Relaxed structures: Sr2Sb2O2S3

In Sr2Sb2O2S3, one S atom in 9 (10-fold site) was replaced by N, Cl or As. All runs used one cell of 27 atoms, in which the atoms and the lattice relaxed.

N substituting for S (10-fold site) in Sr2Sb2O2S3 (C2/m), 1 in 9, relaxed in r2SCAN:
{"group": "C2/m", "cell": {"a": 13.129, "b": 11.514, "c": 9.476, "beta": 126.56}, "sites": [["N", "2a", 0, 0, 0], ["O", "4i", 0.1867, 0.5, 0.3403], ["O", "8j", 0.1771, 0.1607, 0.3365], ["S", "4g", 0, 0.3218, 0], ["S", "4i", 0.1286, 0.5, 0.6891], ["S", "8j", 0.1387, 0.1662, 0.7113], ["Sb", "4i", 0.2005, 0.5, 0.147], ["Sb", "8j", 0.1635, 0.1469, 0.1214], ["Sr", "4i", 0.0832, 0, 0.3855], ["Sr", "8j", 0.0951, 0.3346, 0.3917]]}

N substituting for S (10-fold site) in Sr2Sb2O2S3 (C2/m), 1 in 9, relaxed in PBEsol:
{"group": "C2/m", "cell": {"a": 12.943, "b": 11.446, "c": 9.31, "beta": 126.64}, "sites": [["N", "2a", 0, 0, 0], ["O", "4i", 0.1893, 0.5, 0.3446], ["O", "8j", 0.1776, 0.1621, 0.337], ["S", "4g", 0, 0.3293, 0], ["S", "4i", 0.1296, 0.5, 0.6971], ["S", "8j", 0.1378, 0.1695, 0.7157], ["Sb", "4i", 0.1966, 0.5, 0.1407], ["Sb", "8j", 0.1647, 0.1482, 0.1169], ["Sr", "4i", 0.0821, 0, 0.3802], ["Sr", "8j", 0.0958, 0.3343, 0.392]]}

Cl substituting for S (10-fold site) in Sr2Sb2O2S3 (C2/m), 1 in 9, relaxed in r2SCAN:
{"group": "C2/m", "cell": {"a": 13.262, "b": 11.622, "c": 9.327, "beta": 121.72}, "sites": [["Cl", "2a", 0, 0, 0], ["O", "4i", 0.1881, 0.5, 0.34], ["O", "8j", 0.1917, 0.1663, 0.3428], ["S", "4g", 0, 0.3474, 0], ["S", "4i", 0.1265, 0.5, 0.6981], ["S", "8j", 0.1191, 0.1799, 0.6865], ["Sb", "4i", 0.1738, 0.5, 0.1201], ["Sb", "8j", 0.2223, 0.1751, 0.1603], ["Sr", "4i", 0.1043, 0, 0.3956], ["Sr", "8j", 0.0972, 0.3321, 0.389]]}

Cl substituting for S (10-fold site) in Sr2Sb2O2S3 (C2/m), 1 in 9, relaxed in PBEsol:
{"group": "C2/m", "cell": {"a": 13.058, "b": 11.46, "c": 9.223, "beta": 122.62}, "sites": [["Cl", "2a", 0, 0, 0], ["O", "4i", 0.1887, 0.5, 0.3424], ["O", "8j", 0.1896, 0.1668, 0.3417], ["S", "4g", 0, 0.3409, 0], ["S", "4i", 0.126, 0.5, 0.701], ["S", "8j", 0.1212, 0.1736, 0.691], ["Sb", "4i", 0.1801, 0.5, 0.1227], ["Sb", "8j", 0.2131, 0.1764, 0.1495], ["Sr", "4i", 0.102, 0, 0.395], ["Sr", "8j", 0.0963, 0.3332, 0.3905]]}

As substituting for S (10-fold site) in Sr2Sb2O2S3 (C2/m), 1 in 9, relaxed in r2SCAN:
{"group": "C2/m", "cell": {"a": 13.024, "b": 11.719, "c": 9.562, "beta": 124.4}, "sites": [["As", "2a", 0, 0, 0], ["O", "4i", 0.1827, 0.5, 0.3371], ["O", "8j", 0.1885, 0.1687, 0.3483], ["S", "4g", 0, 0.3217, 0], ["S", "4i", 0.1308, 0.5, 0.6945], ["S", "8j", 0.1305, 0.1592, 0.6996], ["Sb", "4i", 0.2045, 0.5, 0.1518], ["Sb", "8j", 0.1857, 0.1639, 0.1424], ["Sr", "4i", 0.0975, 0, 0.3955], ["Sr", "8j", 0.0925, 0.3343, 0.3869]]}

As substituting for S (10-fold site) in Sr2Sb2O2S3 (C2/m), 1 in 9, relaxed in PBEsol:
{"group": "C2/m", "cell": {"a": 12.893, "b": 11.594, "c": 9.422, "beta": 124.59}, "sites": [["As", "2a", 0, 0, 0], ["O", "4i", 0.1828, 0.5, 0.3397], ["O", "8j", 0.1893, 0.1685, 0.3486], ["S", "4g", 0, 0.3303, 0], ["S", "4i", 0.1311, 0.5, 0.7025], ["S", "8j", 0.1288, 0.1618, 0.6998], ["Sb", "4i", 0.1964, 0.5, 0.1432], ["Sb", "8j", 0.1884, 0.1645, 0.1398], ["Sr", "4i", 0.0973, 0, 0.3952], ["Sr", "8j", 0.0928, 0.333, 0.3872]]}
